Relaxed structures: ZrFe12

One point defect at a time was put into ZrFe12: Fe vacancy (site 3 of 3); N interstitial. The perfect cell has 26 atoms. Its lattice was held, and the atoms relaxed.

ZrFe12 (Immm), spin-polarized, relaxed in r2SCAN:
{"group": "Immm", "cell": {"a": 4.757, "b": 8.358, "c": 8.358}, "sites": [["Fe", "4g", 0, 0.3572, 0], ["Fe", "4h", 0, 0.2836, 0.5], ["Fe", "4i", 0, 0, 0.3572], ["Fe", "4j", 0, 0.5, 0.2838], ["Fe", "8k", 0.25, 0.25, 0.25], ["Zr", "2a", 0, 0, 0]]}

ZrFe12 (started in Immm), spin-polarized, relaxed in PBEsol (doubtful: it relaxed to a cell whose proportions differ from the given one's by over 8%):
{"group": "I4/mmm", "cell": {"a": 8.114, "c": 4.594}, "sites": [["Fe", "8f", 0.25, 0.25, 0.25], ["Fe", "8i", 0, 0.3573, 0], ["Fe", "8j", 0, 0.2206, 0.5], ["Zr", "2a", 0, 0, 0]]}

A neutral Fe vacancy (site 3 of 3) in ZrFe12 (Immm), 26-atom cell, spin-polarized, relaxed in r2SCAN:
25
Lattice="-4.1791 4.1791 2.3785 4.1791 4.1791 2.3785 4.1791 4.1791 -7.1355" pbc="T T T"
Fe 2.377 4.179 -4.757
Fe 4.191 5.987 -4.777
Zr 0.042 8.38 -4.743
Fe 5.357 8.37 -4.645
Fe 2.103 6.278 -3.566
Fe 1.178 4.167 -2.49
Fe 0.012 6.551 -2.359
Fe 4.174 7.147 -2.363
Fe 1.841 8.358 -2.378
Fe 4.174 9.57 -2.394
Fe 2.082 2.213 -1.177
Fe 2.091 6.119 -1.18
Fe 2.103 10.438 -1.191
Fe -0.067 2.991 -0.031
Fe -0.067 5.367 0.031
Fe 4.193 5.928 0.007
Zr 0.042 8.336 -0.014
Fe 2.974 8.279 -0.03
Fe -2.089 2.11 1.195
Fe 2.091 2.239 1.18
Fe 2.082 6.145 1.177
Fe 2.09 10.427 1.184
Fe -1.205 4.259 2.409
Fe 0.014 6.609 2.372
Fe 1.854 8.358 2.378

A neutral Fe vacancy (site 3 of 3) in ZrFe12 (Immm), 26-atom cell, spin-polarized, relaxed in PBEsol (doubtful: it relaxed to a cell whose proportions differ from the given one's by over 8%):
25
Lattice="-4.0572 4.0572 2.2968 4.0572 4.0572 2.2968 4.0572 4.0572 -6.8904" pbc="T T T"
Zr 4.058 4.065 -6.884
Fe 2.244 4.057 -4.594
Fe 4.057 5.86 -4.602
Fe 2.033 6.091 -3.43
Fe -0.001 6.312 -2.288
Fe 4.053 6.94 -2.263
Fe 1.813 8.114 -2.297
Fe 4.053 9.289 -2.33
Fe 1.181 4.051 -2.239
Fe 2.033 10.138 -1.164
Fe 2.009 2.083 -1.124
Fe 2.023 5.995 -1.111
Fe -2.028 6.066 -1.134
Fe -0.002 2.892 -0.035
Fe -0.002 5.223 0.035
Fe 4.047 5.736 -0.001
Zr 0.001 8.107 -0.006
Fe 2.904 8.066 0.006
Fe 2.023 2.119 1.111
Fe 2.009 6.031 1.124
Fe 1.181 4.064 2.239
Fe -1.154 4.106 2.29
Fe -0.01 6.435 2.298
Fe 1.809 8.114 2.297
Fe 2.029 6.105 3.431

A neutral N interstitial in ZrFe12 (Immm), 26-atom cell, spin-polarized, relaxed in r2SCAN:
{"group": "C2/m", "cell": {"a": 9.617, "b": 8.358, "c": 9.514, "beta": 119.65}, "sites": [["Fe", "4e", 0.25, 0.25, 0], ["Fe", "4f", 0.25, 0.25, 0.5], ["Fe", "4g", 0, 0.2279, 0], ["Fe", "4h", 0, 0.2145, 0.5], ["Fe", "4i", 0.1419, 0.5, 0.5687], ["Fe", "4i", 0.1433, 0.5, 0.0746], ["Fe", "4i", 0.2123, 0, 0.6061], ["Fe", "4i", 0.2289, 0, 0.1144], ["Fe", "8j", 0.0032, 0.3575, 0.253], ["Fe", "8j", 0.2459, 0.2476, 0.7484], ["N", "2a", 0, 0, 0], ["Zr", "4i", 0.0012, 0, 0.2423]]}

A neutral N interstitial in ZrFe12 (Immm), 26-atom cell, spin-polarized, relaxed in PBEsol (doubtful: it relaxed to a cell whose proportions differ from the given one's by over 8%):
27
Lattice="-4.0572 4.0572 2.2968 4.0572 4.0572 2.2968 4.0572 4.0572 -6.8904" pbc="T T T"
Fe 2.056 6.036 -5.721
Fe 2.257 4.057 -4.577
Fe 4.057 5.831 -4.562
Fe 2.897 8.082 -4.574
Fe 5.217 8.082 -4.574
Fe 2.056 2.079 -3.433
Fe 2.029 6.086 -3.429
Fe 6.086 6.086 -3.429
Fe 2.001 10.093 -3.424
Fe 1.16 4.089 -2.284
Zr 4.057 4.075 -2.253
Fe 0 6.341 -2.295
Fe 4.057 6.959 -2.288
Fe 1.8 8.114 -2.28
Fe 4.057 9.27 -2.272
Fe 2.029 2.029 -1.132
Fe 2.001 6.136 -1.137
Fe 0 2.89 0.025
Fe 2.204 4.057 0.016
N 4.057 4.057 0.018
Fe 0 5.225 0.008
Fe 4.057 5.913 0.005
Fe 2.897 8.146 0.013
Fe 2.029 6.086 1.165
Fe 0 6.259 2.324
Fe 1.853 8.114 2.313
Zr 0 8.097 4.583
